Relaxed point defects in Y4Si2O7S3 (I41/amd)

Each is one defect in a periodic cell, named by the atoms that it adds and removes. Nearby atoms may have rearranged, and its site needn't be the most stable one. Unless it was free, the lattice is the bulk crystal's, which may come from another functional.

Y in place of one S atom (O28S11Si8Y17, charge -1, atomic moments summing to 1.4 μB), loosely relaxed in r2SCAN:
64
Lattice="5.8368 5.8368 -6.819 5.8368 5.8368 6.819 5.8368 -5.8368 -6.819" pbc="T T T"
O 11.65 0.244 -11.199
O 9.923 -1.179 -9.585
Y 7.892 -0.965 -8.522
S 11.717 2.655 -8.47
Y 8.982 2.875 -8.057
Y 14.474 2.825 -8.01
O 7.242 4.509 -7.433
O 7.252 1.419 -7.287
O 16.059 4.634 -7.323
S 9.915 0.095 -6.812
S 13.134 5.805 -6.8
O 7.261 -1.265 -6.382
O 14.297 2.935 -5.81
O 9.026 3.006 -5.786
Si 5.831 -1.481 -5.653
Si 5.796 -4.396 -5.479
Y 8.715 -2.912 -5.485
O 11.71 2.635 -5.318
Y 7.965 5.022 -5.19
Y 7.839 0.963 -5.126
S 5.88 3.026 -4.982
Y 15.41 4.933 -5.022
O 6.017 -2.896 -4.837
O 5.826 -0.178 -4.668
Y 11.621 -0.004 -4.704
Si 10.244 2.918 -4.692
Si 13.187 2.853 -4.599
Y 11.712 6.087 -4.339
O 10.176 4.377 -3.999
O 9.889 1.516 -3.928
O 13.219 4.341 -3.945
S 14.272 7.103 -3.494
S 3.1 -1.278 -3.396
S 8.856 7.011 -3.353
S 8.618 -1.233 -3.33
O 7.703 4.32 -2.968
O 7.436 1.413 -2.89
Si 4.175 2.924 -2.682
Y 5.946 -0.618 -2.458
O 4.481 1.149 -2.536
Si 7.278 2.903 -2.288
Y 5.901 5.767 -2.112
O 11.653 5.962 -2.104
O 11.455 8.698 -1.948
S 11.678 2.789 -1.765
Y 2.025 0.792 -1.718
Y 9.594 0.88 -1.67
O 5.764 3.206 -1.75
Y 9.663 4.828 -1.693
Si 11.616 10.196 -1.316
O 3.223 2.816 -1.142
O 8.427 2.839 -1.087
Si 11.627 7.285 -1.139
Y 5.067 1.476 -0.359
O 10.234 7.09 -0.349
S 7.597 5.69 0.064
O 1.367 1.179 0.541
O 10.24 4.335 0.453
O 10.172 1.321 0.637
Y 8.492 3.018 1.205
S 5.727 3.037 1.726
Y 9.708 6.938 1.945
O 7.517 7.181 2.86
O 5.784 5.547 4.384

Y in place of one S atom (O28S11Si8Y17, charge -3, atomic moments summing to 1.5 μB), loosely relaxed in r2SCAN:
64
Lattice="5.8368 5.8368 -6.819 5.8368 5.8368 6.819 5.8368 -5.8368 -6.819" pbc="T T T"
O 11.644 0.245 -11.2
O 9.939 -1.159 -9.581
Y 7.897 -0.938 -8.511
S 11.714 2.653 -8.47
Y 9.013 2.945 -8.066
Y 14.427 2.863 -8.018
O 7.248 4.514 -7.421
O 7.26 1.39 -7.302
O 16.074 4.628 -7.309
S 9.934 0.073 -6.785
S 13.235 5.797 -6.836
O 7.241 -1.263 -6.382
O 14.293 2.923 -5.811
O 9.027 2.993 -5.78
Si 5.816 -1.48 -5.642
Si 5.778 -4.394 -5.475
O 11.714 2.663 -5.321
Y 8.073 5.091 -5.225
Y 7.841 0.957 -5.133
S 5.896 3.018 -5.024
Y 15.426 4.915 -5.017
O 5.997 -2.896 -4.83
O 5.816 -0.182 -4.654
Si 10.245 2.917 -4.688
Si 13.188 2.852 -4.597
Y 11.757 6.085 -4.391
O 10.168 4.375 -3.99
O 9.9 1.51 -3.929
O 13.243 4.336 -3.941
S 3.029 -1.269 -3.45
S 14.287 7.115 -3.501
S 8.618 -1.233 -3.334
S 8.768 7.015 -3.277
O 7.693 4.31 -2.979
O 7.441 1.421 -2.907
Si 4.173 2.935 -2.66
O 4.429 1.153 -2.553
Y 5.965 -0.588 -2.403
Si 7.27 2.898 -2.282
Y 5.923 5.782 -2.12
O 11.64 5.971 -2.124
O 11.476 8.7 -1.94
S 11.669 2.803 -1.781
Y 2.074 0.798 -1.692
Y 9.599 0.878 -1.658
O 5.756 3.183 -1.744
Y 9.665 4.832 -1.701
Si 11.626 10.195 -1.299
O 3.203 2.862 -1.176
O 8.434 2.844 -1.1
Si 11.626 7.279 -1.141
Y 5.017 1.361 -0.345
O 10.236 7.082 -0.346
S 7.585 5.669 0.069
O 10.235 4.33 0.448
O 1.336 1.192 0.537
O 10.168 1.315 0.628
Y 8.423 3.015 1.193
Y 2.899 2.881 1.345
S 5.703 3.013 1.724
Y 9.719 6.956 1.964
Y 5.803 5.776 2.133
O 7.514 7.189 2.862
O 5.78 5.544 4.399

Y in place of one S atom (O28S11Si8Y17, charge +2, atomic moments summing to 0.9 μB), relaxed in r2SCAN:
64
Lattice="5.8368 5.8368 -6.819 5.8368 5.8368 6.819 5.8368 -5.8368 -6.819" pbc="T T T"
O 11.655 0.263 -11.196
O 9.92 -1.52 -9.726
Y 11.584 0.005 -8.926
S 11.534 2.82 -8.555
Y 7.846 -0.952 -8.529
Y 8.681 2.876 -8.198
Y 14.325 2.85 -8.046
O 16 4.506 -7.464
O 7.249 4.638 -7.357
O 7.297 1.236 -7.264
S 9.899 -0.131 -6.763
S 13.107 5.816 -6.831
O 7.168 -1.541 -6.466
Y 10.854 4.373 -6.502
O 14.348 2.967 -5.752
Si 5.787 -1.468 -5.658
O 9.127 3.017 -5.585
Si 5.795 -4.374 -5.491
O 11.692 2.627 -5.228
S 5.841 3.01 -5.179
Y 7.918 1.053 -5.093
Y 15.474 4.933 -5.149
Y 7.814 4.978 -5.079
O 5.607 -2.882 -4.848
O 5.867 -0.129 -4.728
Si 13.188 2.92 -4.6
Y 11.809 6.415 -4.305
Si 10.332 2.897 -4.227
O 10.254 4.594 -4.202
O 9.899 1.323 -3.933
O 13.275 4.387 -3.943
S 2.975 -1.179 -3.466
S 14.462 7.034 -3.485
S 8.916 7.119 -3.484
S 8.463 -1.24 -3.377
O 7.615 4.356 -2.877
O 4.378 1.456 -2.848
O 7.407 1.549 -2.848
Y 5.935 -0.231 -2.51
Si 4.38 2.907 -2.142
S 11.342 2.912 -2.131
Si 7.296 2.964 -2.076
O 11.681 6.019 -2.147
O 11.87 8.724 -1.947
Y 2.114 0.777 -1.666
Y 9.54 0.795 -1.702
Y 9.596 5.038 -1.732
O 5.82 3.216 -1.441
Si 11.652 10.222 -1.304
O 3.12 2.806 -1.097
Si 11.684 7.313 -1.131
O 8.482 2.897 -0.978
O 10.196 7.214 -0.526
S 7.534 6.007 -0.069
O 10.201 4.576 0.419
O 10.237 1.191 0.515
O 1.38 1.335 0.546
Y 3.095 3.007 1.191
Y 8.666 2.973 1.226
S 5.874 3.101 1.651
Y 9.673 6.808 1.694
Y 5.891 5.797 2.148
O 7.67 7.361 2.978
O 5.823 5.604 4.427

Y in place of one S atom (O28S11Si8Y17, charge -2, atomic moments summing to 0.8 μB), loosely relaxed in r2SCAN:
64
Lattice="5.8368 5.8368 -6.819 5.8368 5.8368 6.819 5.8368 -5.8368 -6.819" pbc="T T T"
O 11.658 0.245 -11.203
O 9.926 -1.17 -9.578
Y 7.889 -0.967 -8.519
S 11.713 2.652 -8.481
Y 8.994 2.914 -8.06
Y 14.445 2.846 -8.005
O 7.237 4.503 -7.433
O 7.252 1.424 -7.286
O 16.06 4.629 -7.322
S 9.92 0.095 -6.806
S 13.168 5.79 -6.793
O 7.258 -1.254 -6.383
O 14.292 2.937 -5.803
O 9.026 3.001 -5.778
Si 5.833 -1.482 -5.648
Si 5.81 -4.404 -5.491
O 11.712 2.646 -5.315
Y 8.026 5.053 -5.204
Y 7.835 0.959 -5.13
S 5.882 3.028 -4.989
Y 15.412 4.935 -5.019
O 6.027 -2.905 -4.85
O 5.819 -0.18 -4.663
Y 11.628 -0.027 -4.707
Si 10.245 2.916 -4.687
Si 13.187 2.861 -4.585
Y 11.684 6.125 -4.334
O 10.17 4.377 -3.994
O 9.891 1.514 -3.923
O 13.21 4.356 -3.946
S 14.266 7.11 -3.499
S 3.066 -1.275 -3.432
S 8.615 -1.228 -3.328
S 8.838 7.014 -3.305
O 7.7 4.318 -2.971
O 7.436 1.415 -2.897
Si 4.164 2.928 -2.673
O 4.442 1.158 -2.564
Y 5.94 -0.593 -2.425
Si 7.272 2.901 -2.291
Y 5.909 5.774 -2.119
O 11.649 5.963 -2.096
O 11.455 8.694 -1.951
S 11.682 2.788 -1.771
Y 2.059 0.767 -1.732
Y 9.593 0.875 -1.67
O 5.758 3.193 -1.749
Y 9.662 4.824 -1.689
Si 11.613 10.192 -1.315
O 3.225 2.812 -1.138
O 8.425 2.836 -1.094
Si 11.624 7.286 -1.131
Y 5.066 1.418 -0.366
O 10.232 7.094 -0.339
S 7.595 5.684 0.057
O 10.245 4.327 0.45
O 1.383 1.167 0.534
O 10.187 1.307 0.624
Y 8.463 3.019 1.202
Y 2.916 2.909 1.356
S 5.726 3.036 1.71
Y 9.708 6.949 1.95
O 7.511 7.18 2.855
O 5.782 5.542 4.383

Y in place of one Si atom (O28S12Si7Y17, charge -1), loosely relaxed in r2SCAN:
64
Lattice="5.8368 5.8368 -6.819 5.8368 5.8368 6.819 5.8368 -5.8368 -6.819" pbc="T T T"
O 11.679 0.069 -11.226
O 9.859 -1.489 -9.728
Y 7.83 -0.932 -8.517
S 11.67 2.606 -8.421
Y 8.948 2.927 -8.039
Y 14.386 2.918 -8.031
O 7.246 4.588 -7.408
O 16.096 4.568 -7.418
O 7.265 1.287 -7.348
S 10.097 5.502 -6.976
S 13.252 5.502 -6.973
S 9.927 -0.067 -6.765
O 7.234 -1.308 -6.28
O 8.97 2.933 -5.754
O 14.38 2.936 -5.748
Y 5.844 -4.053 -5.646
Si 5.832 -1.243 -5.472
O 11.676 2.648 -5.394
Y 15.497 5.006 -5.154
Y 7.853 1.024 -5.095
S 5.84 3.016 -5.09
Y 7.861 5.008 -5.15
Si 10.219 2.9 -4.704
Si 13.13 2.903 -4.7
O 5.839 0.134 -4.622
Y 11.674 6.013 -4.644
O 5.808 -2.386 -4.353
O 10.182 4.325 -3.958
O 13.161 4.327 -3.952
O 9.957 1.506 -3.912
S 3.042 -1.193 -3.385
S 8.608 -1.201 -3.382
S 8.919 7.064 -3.419
S 14.44 7.057 -3.419
O 7.653 4.35 -2.905
O 4.247 1.485 -2.833
O 7.432 1.487 -2.829
Y 5.832 -0.551 -2.409
O 11.675 6.001 -2.305
Si 4.369 2.94 -2.164
Si 7.308 2.942 -2.158
Y 5.832 5.786 -2.214
O 11.699 8.735 -2.041
Y 9.679 4.91 -1.702
Y 2.159 0.846 -1.642
Y 9.517 0.842 -1.645
S 11.672 2.74 -1.527
O 5.837 3.233 -1.515
Si 11.675 10.216 -1.368
Si 11.678 7.295 -1.289
O 3.182 2.92 -1.043
O 8.494 2.922 -1.037
O 10.249 7.144 -0.536
S 7.582 5.794 0.034
O 10.268 4.56 0.532
O 1.945 1.232 0.588
O 9.743 1.227 0.584
Y 3.181 3.014 1.225
Y 8.511 3.011 1.231
S 5.844 2.936 1.646
Y 9.661 6.862 1.718
Y 5.846 5.844 2.158
O 7.557 7.346 2.91
O 5.831 5.588 4.364

Si in place of one O atom (O27S12Si9Y16, charge +2), relaxed in r2SCAN:
64
Lattice="5.8368 5.8368 -6.819 5.8368 5.8368 6.819 5.8368 -5.8368 -6.819" pbc="T T T"
S 9.29 1.498 -10.236
O 9.952 -1.509 -9.666
S 11.656 2.92 -8.525
Y 7.764 -1.02 -8.446
Y 8.741 3.096 -8.01
O 7.35 1.171 -7.432
O 16.029 4.512 -7.44
O 7.211 4.685 -7.342
S 9.966 5.676 -6.934
S 9.944 -0.201 -6.739
O 7.108 -1.44 -6.11
O 8.978 2.863 -5.804
O 14.35 2.972 -5.822
O 11.677 2.985 -5.466
Si 5.909 -4.557 -5.384
Si 5.679 -1.388 -5.317
S 5.855 2.874 -5.219
Y 15.523 4.87 -5.18
Y 7.848 0.893 -5.128
Y 7.895 4.866 -5.096
Si 10.224 2.88 -4.728
Si 13.129 2.999 -4.716
Y 11.545 5.957 -4.702
O 5.777 0.008 -4.472
O 5.881 5.702 -4.548
O 10.055 1.439 -4.003
O 9.99 4.307 -3.98
O 13.342 4.453 -3.997
Si 5.305 -3.093 -3.763
S 8.811 7.025 -3.447
S 8.515 -1.216 -3.289
O 7.502 1.535 -2.866
O 7.494 4.368 -2.858
O 4.209 1.499 -2.824
O 11.746 6.069 -2.435
Y 5.917 -0.005 -2.179
Y 5.8 5.781 -2.174
Si 4.35 2.918 -2.071
Si 7.317 2.95 -2.116
O 11.86 8.764 -1.974
S 11.669 2.932 -1.784
Y 1.977 0.943 -1.674
Y 9.685 0.922 -1.71
Y 9.702 4.941 -1.706
O 5.845 2.994 -1.408
Si 11.743 7.276 -1.324
Y 8.687 8.652 -1.26
Si 11.654 10.236 -1.308
O 8.577 2.959 -1.076
O 3.12 2.88 -0.995
O 10.297 7.092 -0.608
S 7.538 5.932 -0.074
S 7.557 0.215 0.097
O 10.357 1.268 0.566
O 10.173 4.553 0.595
O 1.488 1.336 0.653
Y 8.481 2.939 1.129
Y 3.067 2.996 1.289
Y 9.632 6.825 1.719
S 5.832 2.894 1.772
Y 5.921 5.693 2.17
O 7.503 7.406 2.844
S 8.606 4.693 3.352
O 5.79 5.629 4.434

Si in place of one O atom (O27S12Si9Y16, charge +4), loosely relaxed in r2SCAN:
64
Lattice="5.8368 5.8368 -6.819 5.8368 5.8368 6.819 5.8368 -5.8368 -6.819" pbc="T T T"
Si 11.083 1.729 -10.478
S 8.904 1.385 -10.348
O 9.915 -1.463 -9.655
S 11.526 2.736 -8.624
Y 7.874 -0.929 -8.484
Y 14.459 2.833 -8.066
Y 8.721 3.027 -8.001
O 16.01 4.397 -7.478
O 7.306 1.209 -7.343
O 7.216 4.641 -7.341
S 9.985 5.656 -6.865
S 13.328 5.864 -6.776
S 9.913 -0.168 -6.652
Si 5.865 -3.981 -6.441
O 7.2 -1.364 -6.255
O 8.93 2.913 -5.751
O 14.345 2.935 -5.785
Si 5.766 -1.36 -5.528
O 11.658 2.769 -5.464
Y 15.454 4.895 -5.185
Y 7.838 0.931 -5.084
Y 7.881 4.993 -5.113
O 5.631 -2.986 -4.988
S 5.833 3.093 -5.041
Si 10.202 2.878 -4.727
Si 13.104 2.932 -4.719
Y 11.582 5.989 -4.648
O 5.802 -0.145 -4.472
O 9.993 1.483 -3.911
O 10.128 4.279 -3.917
O 13.213 4.352 -3.938
S 8.856 7.039 -3.46
S 2.965 -1.183 -3.435
S 8.481 -1.259 -3.343
O 7.572 4.376 -2.858
O 4.279 1.482 -2.818
O 7.401 1.476 -2.844
O 11.736 6.014 -2.35
Y 5.85 -0.167 -2.186
Si 4.359 2.931 -2.112
Si 7.325 2.925 -2.15
O 11.919 8.735 -1.998
Y 5.867 5.571 -1.808
Y 9.515 0.742 -1.741
Y 2.146 0.808 -1.727
Y 9.652 4.975 -1.735
S 11.659 2.782 -1.489
O 5.851 3.148 -1.44
Si 11.726 7.275 -1.301
Si 11.655 10.197 -1.316
O 8.575 2.892 -1.087
O 3.125 2.868 -1.037
O 10.283 7.165 -0.57
S 7.61 5.809 0.117
O 10.381 0.963 0.49
O 10.215 4.623 0.501
O 1.495 1.26 0.61
Y 8.371 3.113 1.128
Y 3.144 3.001 1.253
Y 9.679 6.84 1.735
S 5.811 2.94 1.77
Y 5.861 5.763 2.238
O 7.502 7.393 2.934
O 5.79 5.613 4.456

Si in place of one O atom (O27S12Si9Y16, charge +6), loosely relaxed in r2SCAN:
64
Lattice="5.8368 5.8368 -6.819 5.8368 5.8368 6.819 5.8368 -5.8368 -6.819" pbc="T T T"
S 9.617 1.253 -10.212
Si 11.481 2.274 -10.209
O 9.998 -1.506 -9.709
Y 7.855 -0.943 -8.468
S 11.51 3.151 -8.334
Y 8.638 2.927 -8.031
Y 14.379 3.003 -7.998
O 7.232 1.132 -7.403
O 16.058 4.41 -7.448
O 7.275 4.622 -7.363
S 13.395 5.729 -6.843
S 9.918 -0.19 -6.665
Si 5.821 -3.951 -6.429
O 7.272 -1.368 -6.266
O 8.975 2.921 -5.816
O 14.357 2.876 -5.753
Si 5.842 -1.296 -5.557
O 11.669 3.095 -5.412
Y 15.498 4.828 -5.211
Y 7.867 4.894 -5.179
Y 7.891 0.903 -5.088
S 5.86 3.017 -5.132
O 5.66 -2.889 -4.967
Si 10.194 2.946 -4.723
Si 13.121 2.922 -4.678
Y 11.701 5.794 -4.748
O 5.866 -0.138 -4.448
O 10.049 1.533 -3.944
O 13.355 4.342 -3.895
O 9.975 4.373 -3.936
S 8.765 -1.334 -3.457
S 2.996 -1.25 -3.415
S 7.52 7.106 -3.343
O 4.187 1.466 -2.905
O 7.464 1.431 -2.844
O 7.547 4.303 -2.839
O 11.662 6.012 -2.457
Y 5.78 -0.011 -2.154
Si 4.334 2.891 -2.174
Si 7.334 2.864 -2.116
O 11.976 8.738 -2.004
Y 9.556 0.744 -1.764
Y 2.085 0.799 -1.767
Y 5.824 5.488 -1.78
Y 9.613 4.92 -1.688
S 11.621 2.819 -1.478
O 5.822 2.988 -1.452
Si 11.66 7.258 -1.391
Si 11.69 10.186 -1.302
O 3.078 2.883 -1.123
O 8.567 2.846 -1.037
O 10.143 7.19 -0.789
S 4.102 0.158 0.088
S 7.569 5.651 0.175
O 10.318 1.033 0.531
O 10.287 4.709 0.479
O 1.426 1.236 0.578
Y 3.232 2.904 1.108
Y 8.455 3.014 1.181
Y 9.653 6.769 1.67
S 5.881 2.744 1.842
Y 5.801 5.617 2.272
O 7.383 7.341 2.902
O 5.823 5.62 4.492

Si in place of one O atom (O27S12Si9Y16, charge -2), loosely relaxed in r2SCAN:
64
Lattice="5.8368 5.8368 -6.819 5.8368 5.8368 6.819 5.8368 -5.8368 -6.819" pbc="T T T"
S 8.777 1.169 -10.187
O 10.04 -1.507 -9.672
Y 11.677 0.262 -9.194
Y 7.863 -0.903 -8.532
S 11.673 2.925 -8.128
Y 8.916 2.92 -8.038
Y 14.433 2.915 -8.036
O 7.269 1.312 -7.428
O 7.268 4.528 -7.428
O 16.079 4.525 -7.429
S 9.988 0.07 -6.879
S 9.987 5.768 -6.882
S 13.363 5.772 -6.877
O 7.269 -1.186 -6.318
O 8.97 2.92 -5.772
O 14.379 2.92 -5.77
Si 5.839 -4.376 -5.501
Y 8.655 -2.917 -5.527
Si 5.838 -1.459 -5.5
O 11.675 2.919 -5.35
Y 7.835 0.938 -5.164
S 5.838 2.919 -5.176
Y 7.835 4.901 -5.164
Y 15.515 4.9 -5.164
Si 10.203 2.92 -4.684
Si 13.146 2.92 -4.683
Y 11.676 6.026 -4.705
O 5.838 0.03 -4.648
O 5.839 5.808 -4.649
O 10.008 1.476 -3.975
O 10.011 4.365 -3.977
O 13.34 4.363 -3.974
Si 5.834 -2.919 -3.912
S 2.932 -1.169 -3.371
S 8.732 -1.169 -3.368
S 8.74 7.007 -3.373
O 4.205 1.506 -2.853
O 7.472 1.507 -2.853
O 7.475 4.329 -2.855
Y 5.842 -0.261 -2.374
O 11.675 6.045 -2.399
Si 4.386 2.918 -2.069
Si 7.292 2.919 -2.069
O 11.676 8.755 -2.081
S 11.675 2.918 -1.766
Y 2.024 0.903 -1.713
Y 9.65 0.901 -1.714
Y 9.651 4.933 -1.713
O 5.839 2.921 -1.355
Si 11.675 7.305 -1.356
Si 11.674 10.206 -1.357
O 3.126 2.918 -1.018
O 8.552 2.918 -1.019
O 10.245 7.15 -0.608
S 7.525 5.908 -0.062
O 1.433 1.188 0.5
O 10.246 1.186 0.498
O 10.244 4.652 0.501
Y 8.863 2.917 1.292
S 5.83 2.918 1.715
Y 9.678 6.774 1.655
Y 5.841 5.65 2.112
O 7.504 7.312 2.844
O 5.835 5.627 4.417

Si in place of one O atom (O27S12Si9Y16, charge -4, atomic moments summing to 1.2 μB), loosely relaxed in r2SCAN:
64
Lattice="5.8368 5.8368 -6.819 5.8368 5.8368 6.819 5.8368 -5.8368 -6.819" pbc="T T T"
O 11.67 0.019 -11.41
O 9.961 -1.507 -9.684
Y 11.813 0.413 -9.14
Y 7.848 -0.908 -8.493
Y 9.233 2.908 -8.212
S 11.993 2.928 -7.999
Y 14.551 2.92 -8.007
O 7.261 1.223 -7.406
O 7.257 4.619 -7.408
O 16.089 4.554 -7.37
S 9.996 0.081 -6.898
S 9.998 5.767 -6.88
O 7.279 -1.276 -6.207
O 8.992 2.92 -5.817
O 14.413 2.922 -5.713
Y 8.754 -2.917 -5.522
Si 5.812 -4.272 -5.388
Si 5.812 -1.563 -5.389
O 11.675 2.872 -5.331
Y 7.826 0.926 -5.177
S 5.858 2.921 -5.158
Y 7.828 4.913 -5.181
Y 15.514 4.953 -5.118
Si 10.188 2.914 -4.702
Si 13.148 2.916 -4.671
Y 11.72 6.047 -4.654
O 5.835 -0.018 -4.594
O 9.992 1.48 -3.967
O 10.024 4.357 -3.979
O 13.286 4.347 -3.946
Si 5.341 -2.917 -3.679
S 14.233 6.996 -3.532
S 8.693 -1.183 -3.341
S 8.706 7.019 -3.345
O 7.497 1.504 -2.878
O 7.52 4.328 -2.889
O 4.157 1.49 -2.848
O 11.609 6.03 -2.355
Y 5.966 -0.403 -2.319
Si 4.367 2.917 -2.101
Si 7.297 2.921 -2.124
O 11.643 8.755 -2.008
Y 2.016 0.9 -1.668
Y 9.651 0.913 -1.69
S 11.686 2.913 -1.732
Y 9.659 4.916 -1.693
O 5.839 2.94 -1.418
Si 11.677 7.287 -1.306
Si 11.676 10.225 -1.314
O 8.552 2.919 -1.059
O 3.139 2.916 -1.003
O 10.254 7.126 -0.544
S 7.56 0.039 -0.003
S 7.567 5.813 -0.007
O 10.275 1.21 0.516
O 10.278 4.629 0.513
O 1.442 1.274 0.615
Y 8.77 2.922 1.247
S 5.653 2.921 1.694
Y 9.681 6.725 1.705
Y 5.887 5.65 2.157
O 7.488 7.332 2.889
S 8.401 4.677 3.287
O 5.77 5.643 4.454

Si in place of one O atom (O27S12Si9Y16, charge +1, atomic moments summing to 0.5 μB), loosely relaxed in r2SCAN:
64
Lattice="5.8368 5.8368 -6.819 5.8368 5.8368 6.819 5.8368 -5.8368 -6.819" pbc="T T T"
S 8.934 1.186 -10.122
O 9.967 -1.555 -9.672
Y 11.587 -0.025 -8.997
S 11.58 2.911 -8.6
Y 7.81 -0.954 -8.505
Y 14.475 2.823 -8.063
Y 8.694 3.012 -8.073
O 7.302 1.189 -7.378
O 16.03 4.473 -7.447
O 7.211 4.687 -7.348
S 9.976 5.708 -6.922
S 9.977 -0.186 -6.738
O 7.205 -1.316 -6.184
O 8.985 2.884 -5.837
O 14.364 2.955 -5.802
O 11.679 2.925 -5.506
Si 5.872 -4.525 -5.374
Si 5.794 -1.316 -5.366
S 5.859 2.918 -5.175
Y 15.504 4.876 -5.157
Y 7.877 0.929 -5.127
Y 7.887 4.886 -5.092
Si 10.228 2.888 -4.762
Si 13.117 2.957 -4.732
Y 11.596 5.997 -4.681
O 5.829 0.078 -4.503
O 5.87 5.76 -4.499
O 10.053 1.457 -4.016
O 10.014 4.306 -3.995
O 13.289 4.394 -4
Si 5.379 -2.935 -3.898
S 8.835 7.044 -3.453
S 8.542 -1.204 -3.3
O 4.2 1.474 -2.824
O 7.531 1.551 -2.831
O 7.502 4.367 -2.815
O 11.7 6.053 -2.396
Y 5.917 -0.005 -2.188
Si 4.352 2.887 -2.063
Si 7.328 2.954 -2.053
O 11.905 8.76 -1.979
Y 1.964 0.942 -1.658
Y 9.678 0.924 -1.713
S 11.662 2.922 -1.739
Y 9.686 4.935 -1.684
O 5.838 2.954 -1.388
Si 11.723 7.279 -1.314
Si 11.653 10.229 -1.312
O 3.115 2.88 -0.996
O 8.564 2.957 -0.984
O 10.276 7.152 -0.605
S 7.529 6.02 -0.107
S 7.544 0.105 0.041
O 10.334 1.187 0.558
O 10.247 4.622 0.583
O 1.453 1.336 0.653
Y 8.643 2.834 1.272
Y 3.046 3 1.278
S 5.851 2.929 1.735
Y 9.654 6.823 1.699
Y 5.939 5.677 2.149
O 7.498 7.376 2.847
S 8.624 4.67 3.352
O 5.787 5.619 4.425

Si in place of one O atom (O27S12Si9Y16, charge +3, atomic moments summing to 0.6 μB), loosely relaxed in r2SCAN:
64
Lattice="5.8368 5.8368 -6.819 5.8368 5.8368 6.819 5.8368 -5.8368 -6.819" pbc="T T T"
Si 10.986 1.592 -10.404
O 9.892 -1.471 -9.67
S 11.543 2.818 -8.67
Y 7.883 -0.919 -8.489
Y 14.424 2.846 -8.064
Y 8.746 3.005 -8.014
O 16.02 4.365 -7.485
O 7.304 1.206 -7.338
O 7.221 4.638 -7.339
S 9.983 5.681 -6.856
S 13.336 5.813 -6.801
S 9.904 -0.157 -6.643
Si 5.846 -3.99 -6.394
O 7.203 -1.369 -6.239
O 8.938 2.918 -5.758
O 14.354 2.934 -5.772
Si 5.763 -1.38 -5.516
O 11.665 2.759 -5.469
Y 15.479 4.902 -5.189
Y 7.839 0.927 -5.081
Y 7.864 5.011 -5.106
O 5.564 -2.994 -4.992
S 5.843 3.07 -5.033
Si 10.209 2.886 -4.733
Si 13.106 2.934 -4.714
Y 11.603 6.007 -4.649
O 5.807 -0.165 -4.454
O 9.998 1.495 -3.911
O 10.15 4.285 -3.923
O 13.196 4.354 -3.937
S 14.626 7.216 -3.585
S 8.891 7.045 -3.461
S 8.528 -1.251 -3.359
S 2.94 -1.171 -3.423
O 7.605 4.363 -2.867
O 4.266 1.477 -2.818
O 7.414 1.473 -2.84
O 11.738 6.015 -2.345
Y 5.855 -0.174 -2.177
Si 7.331 2.926 -2.151
Si 4.354 2.932 -2.126
O 11.947 8.733 -2.009
Y 5.889 5.579 -1.786
Y 9.522 0.746 -1.744
Y 2.136 0.821 -1.715
Y 9.66 4.975 -1.739
S 11.655 2.785 -1.46
O 5.848 3.139 -1.46
Si 11.727 7.28 -1.302
Si 11.665 10.191 -1.321
O 8.569 2.893 -1.074
O 3.129 2.875 -1.037
O 10.282 7.185 -0.58
S 7.631 5.832 0.14
O 10.378 0.923 0.433
O 10.225 4.67 0.498
O 1.495 1.275 0.612
Y 8.384 3.146 1.141
Y 3.141 3 1.251
S 5.808 2.955 1.74
Y 9.692 6.838 1.731
Y 5.864 5.765 2.236
O 7.497 7.403 2.951
O 5.792 5.611 4.457

Si in place of one O atom (O27S12Si9Y16, charge +5, atomic moments summing to 0.6 μB), loosely relaxed in r2SCAN:
64
Lattice="5.8368 5.8368 -6.819 5.8368 5.8368 6.819 5.8368 -5.8368 -6.819" pbc="T T T"
S 9.154 1.336 -10.332
Si 11.346 1.954 -10.335
O 10.005 -1.447 -9.685
Y 7.88 -0.911 -8.476
S 11.504 2.912 -8.478
Y 8.645 2.918 -8.028
Y 14.389 2.99 -8.025
O 7.214 1.129 -7.352
O 16.063 4.397 -7.448
O 7.281 4.627 -7.353
S 13.361 5.61 -6.905
S 9.92 -0.095 -6.722
Si 5.813 -3.973 -6.454
O 7.27 -1.412 -6.25
O 8.967 2.941 -5.799
O 14.365 2.873 -5.747
Si 5.838 -1.342 -5.54
O 11.669 3.023 -5.443
Y 15.48 4.847 -5.186
Y 7.894 4.934 -5.154
Y 7.882 0.923 -5.069
S 5.864 3.045 -5.1
O 5.636 -2.959 -4.975
Si 13.115 2.908 -4.689
Si 10.204 2.953 -4.728
Y 11.721 5.851 -4.732
O 5.877 -0.163 -4.45
O 10.024 1.555 -3.925
O 13.326 4.326 -3.9
O 10.031 4.382 -3.943
S 8.807 -1.268 -3.472
S 3.062 -1.192 -3.363
S 7.978 7.131 -3.36
O 4.221 1.512 -2.89
O 7.42 1.421 -2.81
O 7.574 4.285 -2.836
O 11.665 6.034 -2.441
Y 5.734 -0.095 -2.174
Si 4.352 2.939 -2.149
Si 7.323 2.86 -2.09
O 11.984 8.74 -1.991
Y 2.096 0.822 -1.765
Y 5.908 5.55 -1.809
Y 9.538 0.746 -1.742
Y 9.596 4.974 -1.72
S 11.606 2.818 -1.481
O 5.828 3.061 -1.419
Si 11.666 7.266 -1.361
Si 11.697 10.194 -1.294
O 3.09 2.908 -1.105
O 8.553 2.839 -1.009
O 10.172 7.191 -0.722
S 4.128 0.131 0.071
S 7.574 5.688 0.204
O 10.332 0.978 0.513
O 10.284 4.691 0.493
O 1.427 1.233 0.562
Y 3.184 2.872 1.165
Y 8.439 3.128 1.21
Y 9.687 6.799 1.678
S 5.861 2.792 1.823
Y 5.744 5.653 2.27
O 7.384 7.339 2.913
O 5.828 5.625 4.495
